Relaxed surfaces of Rh8LiSc3Ga4 (Pm-3m)

Miller indices refer to the conventional cell with roughly a = 6.1 Å. A slab's termination, or an adsorbate's site, needn't be the most stable one. Unless it was free, the lattice is the bulk crystal's, which may come from another functional.

A (110) slab (12 Ga, 3 Li, 24 Rh and 9 Sc atoms), relaxed in r2SCAN with the first 16 atoms held:
48
Lattice="6.1125 0 0 0 8.6444 0 0 0 25.7528" pbc="T T F"
Li 0 0 11.772
Ga 3.056 0 11.772
Rh 1.495 2.114 11.772
Rh 4.618 2.114 11.772
Sc 0 4.322 11.772
Ga 3.056 4.322 11.772
Rh 1.495 6.531 11.772
Rh 4.618 6.531 11.772
Rh 1.495 0 13.886
Rh 4.618 0 13.886
Ga 0 2.161 13.933
Sc 3.056 2.161 13.933
Ga 0 6.483 13.933
Sc 3.056 6.483 13.933
Rh 1.495 4.322 13.981
Rh 4.618 4.322 13.981
Li 0 4.322 7.151
Sc 0 0 7.355
Ga 3.056 4.322 7.449
Ga 3.056 0 7.475
Rh 1.588 2.138 7.576
Rh 4.525 2.138 7.576
Rh 1.588 6.506 7.576
Rh 4.525 6.506 7.576
Rh 1.462 4.322 9.54
Rh 4.651 4.322 9.54
Ga 0 2.157 9.58
Sc 3.056 2.165 9.647
Ga 0 6.487 9.58
Sc 3.056 6.48 9.647
Rh 1.473 0 9.658
Rh 4.639 0 9.658
Li 0 4.322 15.987
Sc 0 0 16.068
Ga 3.056 0 16.099
Rh 1.526 2.2 16.111
Rh 4.586 2.2 16.111
Ga 3.056 4.322 16.1
Rh 1.526 6.445 16.111
Rh 4.586 6.445 16.111
Rh 1.393 4.322 18.04
Rh 4.72 4.322 18.04
Rh 1.485 0 18.16
Rh 4.628 0 18.16
Ga 0 2.136 18.284
Ga 0 6.508 18.284
Sc 3.056 2.243 18.364
Sc 3.056 6.402 18.364

A (210) slab (16 Ga, 4 Li, 32 Rh and 12 Sc atoms), relaxed in r2SCAN with the first 28 atoms held:
64
Lattice="6.1125 0 0 0 13.6679 0 0 0 25.8943" pbc="T T F"
Ga 0 0 10.882
Sc 3.056 0 10.882
Sc 0 6.834 10.882
Ga 3.056 6.834 10.882
Rh 1.495 2.065 11.52
Rh 4.618 2.065 11.52
Rh 1.495 8.929 11.58
Rh 4.618 8.929 11.58
Ga 0 4.1 12.249
Sc 3.056 4.1 12.249
Li 0 10.934 12.249
Ga 3.056 10.934 12.249
Rh 1.495 12.94 12.917
Rh 4.618 12.94 12.917
Rh 1.495 6.136 12.977
Rh 4.618 6.136 12.977
Sc 0 1.367 13.616
Ga 3.056 1.367 13.616
Ga 0 8.201 13.616
Sc 3.056 8.201 13.616
Rh 1.495 3.462 14.314
Rh 4.618 3.462 14.314
Rh 1.495 10.266 14.254
Rh 4.618 10.266 14.254
Li 0 5.467 14.982
Ga 3.056 5.467 14.982
Ga 0 12.301 14.982
Sc 3.056 12.301 14.982
Rh 1.529 10.291 7.659
Rh 4.584 10.291 7.659
Sc 0 12.3 8.041
Sc 3.056 5.55 8.162
Ga 3.056 12.298 8.167
Ga 0 5.55 8.251
Rh 1.474 7.462 8.812
Rh 4.638 7.462 8.812
Rh 1.566 0.587 8.935
Rh 4.546 0.587 8.935
Li 0 2.737 9.21
Ga 3.056 2.652 9.491
Sc 3.056 9.533 9.524
Ga 0 9.554 9.521
Rh 1.533 4.704 10.104
Rh 4.579 4.704 10.104
Rh 1.481 11.588 10.239
Rh 4.631 11.588 10.239
Rh 1.523 7.491 15.644
Rh 4.589 7.491 15.644
Rh 1.494 0.749 15.772
Rh 4.618 0.749 15.772
Ga 3.056 9.603 16.306
Ga 0 2.772 16.371
Sc 0 9.587 16.358
Sc 3.056 2.841 16.504
Rh 1.393 4.884 16.848
Rh 4.72 4.884 16.848
Rh 1.548 11.675 16.97
Rh 4.564 11.675 16.97
Ga 3.056 13.537 17.57
Sc 3.056 6.727 17.797
Ga 0 6.857 17.752
Li 0 0.084 17.901
Rh 1.568 8.806 18.191
Rh 4.545 8.806 18.191

A (100) slab (8 Ga, 2 Li, 16 Rh and 6 Sc atoms), relaxed in r2SCAN with the first 16 atoms held:
32
Lattice="6.1125 0 0 0 6.1125 0 0 0 25.6303" pbc="T T F"
Ga 0 0 10.506
Sc 3.056 0 10.506
Sc 0 3.056 10.506
Ga 3.056 3.056 10.506
Rh 1.495 1.495 12.068
Rh 4.618 1.495 12.068
Rh 1.495 4.618 12.068
Rh 4.618 4.618 12.068
Li 0 0 13.562
Ga 3.056 0 13.562
Ga 0 3.056 13.562
Sc 3.056 3.056 13.562
Rh 1.495 1.495 15.057
Rh 4.618 1.495 15.057
Rh 1.495 4.618 15.057
Rh 4.618 4.618 15.057
Li 0 0 7.199
Sc 3.056 3.056 7.441
Ga 3.056 0 7.558
Ga 0 3.056 7.558
Rh 1.51 1.51 8.854
Rh 4.602 1.51 8.854
Rh 1.51 4.602 8.854
Rh 4.602 4.602 8.854
Ga 3.056 3.056 16.588
Ga 0 0 16.689
Sc 3.056 0 16.659
Sc 0 3.056 16.659
Rh 1.545 1.545 18.023
Rh 4.567 1.545 18.023
Rh 1.545 4.567 18.023
Rh 4.567 4.567 18.023

A (211) slab (20 Ga, 5 Li, 40 Rh and 15 Sc atoms), relaxed in r2SCAN with the first 24 atoms held:
80
Lattice="8.6444 0 0 0 10.5871 0 0 0 27.4317" pbc="T T F"
Rh 0 2.666 12.441
Sc 0 0 12.496
Li 4.322 0 12.496
Rh 4.322 2.589 12.496
Ga 0 5.294 12.496
Ga 4.322 5.294 12.496
Rh 4.322 7.998 12.496
Rh 0 7.921 12.55
Rh 2.208 0.863 13.716
Rh 6.436 0.863 13.716
Sc 2.161 3.529 13.743
Sc 6.483 3.529 13.743
Ga 2.161 8.823 13.743
Ga 6.483 8.823 13.743
Rh 2.114 6.195 13.771
Rh 6.531 6.195 13.771
Rh 4.322 9.724 14.936
Ga 0 1.765 14.991
Ga 4.322 1.765 14.991
Rh 4.322 4.392 15.046
Rh 0 4.469 14.991
Li 0 7.058 14.991
Sc 4.322 7.058 14.991
Rh 0 9.647 14.991
Ga 0 1.785 7.617
Sc 0 6.981 7.578
Rh 0 9.811 7.747
Rh 0 4.373 7.857
Sc 2.267 0.034 8.684
Sc 6.377 0.034 8.684
Ga 2.179 5.275 8.727
Ga 6.465 5.275 8.727
Rh 2.136 7.853 8.822
Rh 6.508 7.853 8.822
Rh 1.961 2.682 8.928
Rh 6.683 2.682 8.928
Sc 4.322 3.453 9.796
Rh 4.322 6.157 9.849
Ga 4.322 8.776 9.914
Rh 0 0.874 10.05
Rh 0 6.136 10.044
Rh 4.322 0.811 10.122
Ga 0 8.805 10.064
Li 0 3.562 10.158
Rh 2.171 4.397 11.239
Rh 6.473 4.397 11.239
Rh 2.225 9.729 11.225
Rh 6.42 9.729 11.225
Ga 2.164 1.761 11.268
Ga 6.48 1.761 11.268
Sc 2.182 7.048 11.255
Sc 6.463 7.048 11.255
Sc 2.172 0.015 16.236
Sc 6.473 0.015 16.236
Ga 2.165 5.308 16.244
Ga 6.479 5.308 16.244
Rh 2.247 2.672 16.253
Rh 6.397 2.672 16.253
Rh 2.135 7.912 16.255
Rh 6.509 7.912 16.255
Sc 0 3.536 17.398
Rh 0 6.243 17.403
Rh 0 0.864 17.519
Rh 4.322 6.163 17.465
Ga 0 8.857 17.477
Ga 4.322 8.882 17.524
Rh 4.322 0.916 17.602
Li 4.322 3.521 17.671
Rh 2.091 4.448 18.631
Rh 6.553 4.448 18.631
Rh 2.129 9.794 18.63
Rh 6.516 9.794 18.63
Ga 2.171 1.794 18.736
Ga 6.473 1.794 18.736
Sc 2.259 7.09 18.805
Sc 6.386 7.09 18.805
Rh 0 2.697 19.718
Rh 0 7.788 19.741
Ga 0 5.245 19.835
Li 0 0.024 20.11
